Relaxed structures: P-3m1 ZrTe2(0001) on P21/c La2SiO5(10-1)

15 cells of ZrTe2(0001) on 3 of La2SiO5(10-1), with [1-210] along [111]; the film is strained by +4.2% and +1.2% in the plane and −2.7% along its normal. The learned potential PET-MAD placed the film on the substrate, for up to three pairs of terminations. DFT then relaxed up to 6 Å on each side of the interface, with the rest of the substrate held and the rest of the film rigid, and the same atoms of each slab alone.

The interface (72 La, 180 O, 36 Si, 60 Te and 30 Zr atoms), relaxed in r2SCAN+rVV10:
378
Lattice="7.5015 9.6815 0 -15.003 9.6815 0 0 0 44.8" pbc="T T F"
O -6.872 5.784 7.079
O 0.63 5.784 7.079
O -6.872 15.466 7.079
O -3.568 2.327 7.354
O -11.07 12.009 7.354
O -3.568 12.009 7.354
O -12.238 9.475 7.506
O -4.736 9.475 7.506
O 2.765 9.475 7.506
O -1.836 4.455 7.631
O -9.337 14.136 7.631
O -1.836 14.136 7.631
O -8.426 9.468 7.733
O -0.925 9.468 7.733
O 6.577 9.468 7.733
La -4.798 4.431 7.92
La 2.704 4.431 7.92
La -4.798 14.112 7.92
La -6.589 8.067 8
La 0.912 8.067 8
La -6.589 17.749 8
Si -8.015 5.23 8.12
Si -0.514 5.23 8.12
Si -8.015 14.911 8.12
Si -11.896 10.903 8.213
Si -4.394 10.903 8.213
Si 3.107 10.903 8.213
La -1.313 2.09 8.396
La -10.267 8.185 8.414
La -2.766 8.185 8.414
La 4.736 8.185 8.414
La -8.815 11.771 8.396
La -1.313 11.771 8.396
O -4.616 6.65 8.7
O 2.886 6.65 8.7
O -4.616 16.331 8.7
O -13.168 11.678 8.815
O -5.667 11.678 8.815
O 1.835 11.678 8.815
O 0.355 4.16 9.026
O -8.43 6.587 8.971
O -0.928 6.587 8.971
O -7.147 13.841 9.026
O 0.355 13.841 9.026
O -8.43 16.269 8.971
O -10.742 10.451 9.332
O -3.24 10.451 9.332
O 4.261 10.451 9.332
O -4.281 4.271 10.201
O 3.221 4.271 10.201
O -4.281 13.953 10.201
O -0.315 0.875 10.501
O -6.512 8.155 10.5
O 0.989 8.155 10.5
O -7.817 10.556 10.501
O -0.315 10.556 10.501
O -6.512 17.836 10.5
O -1.887 2.994 10.668
O -9.388 12.675 10.668
O -1.887 12.675 10.668
O -10.299 7.979 10.757
O -2.798 7.979 10.757
O 4.704 7.979 10.757
La 1.105 2.954 11.012
La -6.397 12.635 11.012
La 1.105 12.635 11.012
La -4.694 6.578 11.144
La 2.807 6.578 11.144
La -4.694 16.26 11.144
Si -3.17 3.73 11.293
Si -10.671 13.412 11.293
Si -3.17 13.412 11.293
Si -14.439 9.488 11.365
Si -6.937 9.488 11.365
Si 0.565 9.488 11.365
La -8.429 6.623 11.503
La -0.928 6.623 11.503
La -8.429 16.304 11.503
La -10.101 10.259 11.635
La -2.599 10.259 11.635
La 4.902 10.259 11.635
O -6.533 5.253 11.91
O 0.968 5.253 11.91
O -6.533 14.934 11.91
O -13.163 10.227 11.996
O -5.661 10.227 11.996
O 1.84 10.227 11.996
O -2.757 5.077 12.125
O -10.259 14.759 12.125
O -2.757 14.759 12.125
O -4.032 2.673 12.195
O -11.533 12.355 12.195
O -4.032 12.355 12.195
O -8.032 8.917 12.454
O -0.531 8.917 12.454
O -8.032 18.598 12.454
O 0.531 2.815 13.391
O -6.971 12.496 13.391
O 0.531 12.496 13.391
O -4.744 6.654 13.72
O 2.757 6.654 13.72
O -10.971 9.059 13.65
O -3.47 9.059 13.65
O 4.032 9.059 13.65
O -4.744 16.336 13.72
O -1.856 1.493 13.855
O -8.45 6.493 13.937
O -0.948 6.493 13.937
O -9.357 11.175 13.855
O -1.856 11.175 13.855
O -8.45 16.174 13.937
La -12.407 11.18 14.225
La -4.905 11.18 14.225
La 2.596 11.18 14.225
La -6.566 5.102 14.338
La 0.935 5.102 14.338
La -6.566 14.784 14.338
Si -0.585 2.261 14.471
Si -8.086 11.942 14.471
Si -0.585 11.942 14.471
Si -11.837 8.004 14.558
Si -4.335 8.004 14.558
Si 3.166 8.004 14.558
La -2.816 5.163 14.691
La -10.317 14.844 14.691
La -2.816 14.844 14.691
La -8.656 8.767 14.804
La -1.155 8.767 14.804
La 6.347 8.767 14.804
O -4.699 3.772 15.092
O 2.802 3.772 15.092
O -4.699 13.454 15.092
O -13.108 8.772 15.174
O -5.607 8.772 15.174
O 1.895 8.772 15.174
O -0.994 3.611 15.31
O -8.495 13.292 15.31
O -0.994 13.292 15.31
O 0.281 1.207 15.379
O -7.221 10.888 15.379
O 0.281 10.888 15.379
O -10.722 7.45 15.639
O -3.22 7.45 15.639
O 4.281 7.45 15.639
O -11.783 11.03 16.575
O -4.281 11.03 16.575
O 3.22 11.03 16.575
O -7.782 7.592 16.835
O -0.281 7.592 16.835
O -7.782 17.274 16.835
O -6.508 5.188 16.904
O 0.994 5.188 16.904
O -6.508 14.87 16.904
O -9.396 9.708 17.04
O -1.895 9.708 17.04
O 5.607 9.708 17.04
O -2.802 5.026 17.122
O -10.304 14.708 17.122
O -2.802 14.708 17.122
La -13.848 9.714 17.41
La -6.347 9.714 17.41
La 1.155 9.714 17.41
La -4.686 3.636 17.523
La 2.816 3.636 17.523
La -4.686 13.317 17.523
Si -6.917 6.538 17.742
Si 0.585 6.538 17.742
Si -10.668 10.476 17.656
Si -3.166 10.476 17.656
Si 4.335 10.476 17.656
Si -6.917 16.219 17.742
La -0.935 3.696 17.875
La -8.437 13.378 17.875
La -0.935 13.378 17.875
La -10.098 7.3 17.989
La -2.596 7.3 17.989
La 4.905 7.3 17.989
O 0.948 2.306 18.276
O -6.553 11.987 18.276
O 0.948 11.987 18.276
O -5.646 7.306 18.358
O 1.856 7.306 18.358
O -5.646 16.987 18.358
O -2.757 2.144 18.494
O -10.259 11.826 18.494
O -2.757 11.826 18.494
O -11.533 9.422 18.564
O -4.031 9.422 18.564
O 3.47 9.422 18.564
O -8.032 5.984 18.823
O -0.531 5.984 18.823
O -8.032 15.665 18.823
O -14.472 9.563 19.76
O -6.971 9.563 19.76
O 0.531 9.563 19.76
O -3.474 6.113 20.009
O 4.027 6.101 20.001
O -3.468 15.788 20.028
O -4.725 3.704 20.104
O 2.767 3.697 20.099
O -4.7 13.373 20.126
O -9.341 8.233 20.237
O -1.853 8.248 20.239
O 5.644 8.241 20.229
O -0.949 3.537 20.306
O -8.45 13.212 20.301
O -0.934 13.222 20.318
La -12.416 8.208 20.576
La -4.9 8.226 20.581
La 2.603 8.216 20.575
La 0.932 2.155 20.712
La 0.948 11.832 20.705
La -6.565 11.854 20.723
Si 6.93 8.981 20.846
Si -4.329 5.066 20.923
Si 3.169 5.057 20.915
Si -8.064 8.99 20.851
Si -0.566 8.988 20.855
Si -4.308 14.735 20.952
La -2.799 2.223 21.07
La -10.314 11.894 21.065
La -2.791 11.906 21.075
La -8.581 5.848 21.194
La -1.111 5.84 21.198
La -8.624 15.514 21.193
O -5.602 5.821 21.546
O 1.899 5.816 21.538
O -12.192 10.485 21.462
O -4.677 10.512 21.486
O 2.833 10.483 21.466
O -5.598 15.462 21.575
O -7.172 7.926 21.715
O 0.32 7.91 21.708
O -8.486 10.326 21.716
O -0.976 10.321 21.732
O 6.514 10.312 21.722
O -7.184 17.578 21.688
O -3.208 4.529 22.011
O -10.718 14.201 22.003
O -3.176 14.209 22.037
O -11.745 8.015 22.877
O 3.283 8.014 22.886
O -4.224 8.052 22.885
O 0.946 2.208 23.244
O -0.281 4.665 23.164
O 0.994 11.894 23.212
O -7.869 14.285 23.164
O -0.235 14.358 23.224
O -6.531 11.907 23.278
O -9.286 6.789 23.417
O -1.816 6.769 23.445
O -9.282 16.468 23.429
O -2.866 2.137 23.529
O -10.396 11.793 23.515
O -2.829 11.846 23.559
La -6.171 6.745 23.834
La 1.322 6.713 23.802
La -12.228 10.275 23.818
La -4.701 10.316 23.833
La 2.809 10.286 23.818
La -6.23 16.383 23.819
Si -10.595 7.547 23.979
Si -3.084 7.587 24.008
Si 4.43 7.557 24.004
Si 0.55 3.581 24.078
Si -7.015 13.25 24.113
Si 0.648 13.254 24.082
La -0.904 0.748 24.24
La -8.419 10.396 24.219
La -0.867 10.429 24.242
La -2.73 4.379 24.304
La -10.219 14.028 24.293
La -2.552 14.057 24.311
O -6.553 9.024 24.484
O 0.955 9.003 24.472
O -6.586 18.681 24.475
O -5.497 4.294 24.565
O 1.891 4.32 24.59
O -10.271 8.962 24.724
O -2.718 9.018 24.703
O 4.761 8.983 24.729
O -5.766 14.075 24.7
O -3.915 16.099 24.822
O -3.95 6.533 24.896
O 3.593 6.462 24.877
O -0.603 3.066 25.13
O -8.165 12.666 25.136
O -0.486 12.713 25.14
Te -7.224 5.853 27.602
Te 1.802 11.627 27.626
Te -7.726 16.796 27.643
Te -1.716 1.298 27.708
Te 0.799 4.549 27.706
Te -3.214 5.176 27.721
Te 3.279 7.76 27.708
Te -0.725 8.409 27.675
Te -4.734 9.083 27.662
Te -8.705 9.726 27.722
Te -12.711 10.374 27.659
Te -2.282 12.274 27.684
Te -6.221 12.941 27.716
Te -3.724 16.159 27.738
Te -10.24 13.586 27.753
Zr -0.029 13.162 29.336
Zr 0.479 2.214 29.417
Zr -3.531 2.802 29.417
Zr -1.013 6.049 29.401
Zr -5.054 6.739 29.367
Zr -9.047 7.344 29.399
Zr 5.448 8.608 29.415
Zr 1.47 9.281 29.39
Zr -2.552 9.917 29.412
Zr -6.51 10.609 29.438
Zr -10.536 11.217 29.45
Zr -4.059 13.823 29.436
Zr -8.005 14.445 29.422
Zr -5.541 17.681 29.377
Zr 2.932 5.46 29.453
Te -1.365 3.693 31.133
Te -5.38 4.355 31.068
Te -2.878 7.564 31.108
Te -6.859 8.213 31.124
Te -10.864 8.864 31.122
Te 3.641 10.153 31.137
Te -0.354 10.828 31.082
Te -12.363 12.744 31.149
Te -1.819 14.655 31.104
Te -5.87 15.348 31.145
Te -9.85 15.962 31.148
Te -7.353 19.19 31.11
Te 1.115 6.964 31.161
Te -4.338 11.445 31.167
Te -8.363 12.102 31.151
Te -1.654 1.358 34.323
Te 0.847 4.585 34.323
Te -3.154 5.231 34.323
Te -7.155 5.876 34.323
Te 3.347 7.813 34.323
Te -0.653 8.458 34.323
Te -4.654 9.104 34.323
Te -8.655 9.749 34.323
Te -12.656 10.394 34.323
Te 1.847 11.685 34.323
Te -2.154 12.331 34.323
Te -6.154 12.976 34.323
Te -10.155 13.622 34.323
Te -3.654 16.203 34.323
Te -7.655 16.849 34.323
Zr 0.522 2.216 36.037
Zr -3.479 2.861 36.037
Zr 3.022 5.443 36.037
Zr -0.979 6.088 36.037
Zr -4.979 6.734 36.037
Zr -8.98 7.379 36.037
Zr 5.523 8.67 36.037
Zr 1.522 9.315 36.037
Zr -2.479 9.961 36.037
Zr -6.48 10.606 36.037
Zr -10.48 11.252 36.037
Zr 0.022 13.188 36.037
Zr -3.979 13.833 36.037
Zr -7.98 14.479 36.037
Zr -5.479 17.706 36.037
Te -1.292 3.74 37.754
Te -5.293 4.386 37.754
Te 1.209 6.968 37.754
Te -2.792 7.613 37.754
Te -6.793 8.258 37.754
Te -10.794 8.904 37.754
Te -14.795 9.549 37.754
Te 3.709 10.195 37.754
Te -0.292 10.84 37.754
Te -4.293 11.486 37.754
Te -8.293 12.131 37.754
Te -12.294 12.776 37.754
Te -1.792 14.713 37.754
Te -5.793 15.358 37.754
Te -9.794 16.003 37.754

The strained slab of P-3m1 ZrTe2(0001) alone (60 Te and 30 Zr atoms), relaxed in r2SCAN+rVV10:
90
Lattice="7.5015 9.6815 0 -15.003 9.6815 0 0 0 24" pbc="T T F"
Te -1.714 1.316 6.972
Te 0.785 4.545 6.972
Te -3.216 5.19 6.972
Te -7.217 5.835 6.971
Te 3.287 7.772 6.973
Te -0.715 8.417 6.97
Te -4.716 9.061 6.972
Te -8.717 9.706 6.973
Te -12.715 10.353 6.971
Te 1.787 11.642 6.972
Te -2.216 12.291 6.973
Te -6.215 12.935 6.973
Te -10.217 13.58 6.973
Te -3.717 16.163 6.972
Te -7.716 16.807 6.972
Zr 0.467 2.186 8.685
Zr -3.533 2.827 8.684
Zr 2.967 5.41 8.685
Zr -1.037 6.058 8.689
Zr -5.036 6.7 8.685
Zr -9.04 7.347 8.685
Zr 5.465 8.637 8.688
Zr 1.464 9.282 8.688
Zr -2.535 9.93 8.685
Zr -6.536 10.572 8.687
Zr -10.535 11.218 8.688
Zr -0.032 13.158 8.683
Zr -4.035 13.804 8.687
Zr -8.034 14.446 8.687
Zr -5.54 17.676 8.687
Te -1.354 3.703 10.398
Te -5.354 4.349 10.397
Te 1.146 6.93 10.399
Te -2.857 7.577 10.4
Te -6.857 8.221 10.397
Te -10.854 8.867 10.397
Te 3.647 10.158 10.398
Te -0.354 10.804 10.398
Te -4.354 11.449 10.397
Te -8.355 12.094 10.399
Te -12.355 12.742 10.397
Te -1.853 14.677 10.398
Te -5.856 15.322 10.399
Te -9.856 15.967 10.398
Te -7.352 19.194 10.397
Te -1.607 1.374 13.598
Te 0.894 4.601 13.598
Te -3.107 5.247 13.598
Te -7.108 5.892 13.598
Te 3.394 7.829 13.598
Te -0.607 8.474 13.598
Te -4.608 9.12 13.598
Te -8.608 9.765 13.598
Te -12.609 10.41 13.598
Te 1.894 11.701 13.598
Te -2.107 12.347 13.598
Te -6.108 12.992 13.598
Te -10.109 13.638 13.598
Te -3.607 16.219 13.598
Te -7.608 16.865 13.598
Zr 0.568 2.232 15.312
Zr -3.433 2.877 15.312
Zr 3.069 5.459 15.312
Zr -0.932 6.104 15.312
Zr -4.933 6.75 15.312
Zr -8.934 7.395 15.312
Zr 5.569 8.686 15.312
Zr 1.569 9.331 15.312
Zr -2.432 9.977 15.312
Zr -6.433 10.622 15.312
Zr -10.434 11.268 15.312
Zr 0.068 13.204 15.312
Zr -3.933 13.849 15.312
Zr -7.933 14.495 15.312
Zr -5.433 17.722 15.312
Te -1.245 3.756 17.03
Te -5.246 4.402 17.03
Te 1.255 6.984 17.03
Te -2.746 7.629 17.03
Te -6.746 8.274 17.03
Te -10.747 8.92 17.03
Te -14.748 9.565 17.03
Te 3.756 10.211 17.03
Te -0.245 10.856 17.03
Te -4.246 11.502 17.03
Te -8.247 12.147 17.03
Te -12.248 12.792 17.03
Te -1.745 14.729 17.03
Te -5.746 15.374 17.03
Te -9.747 16.02 17.03
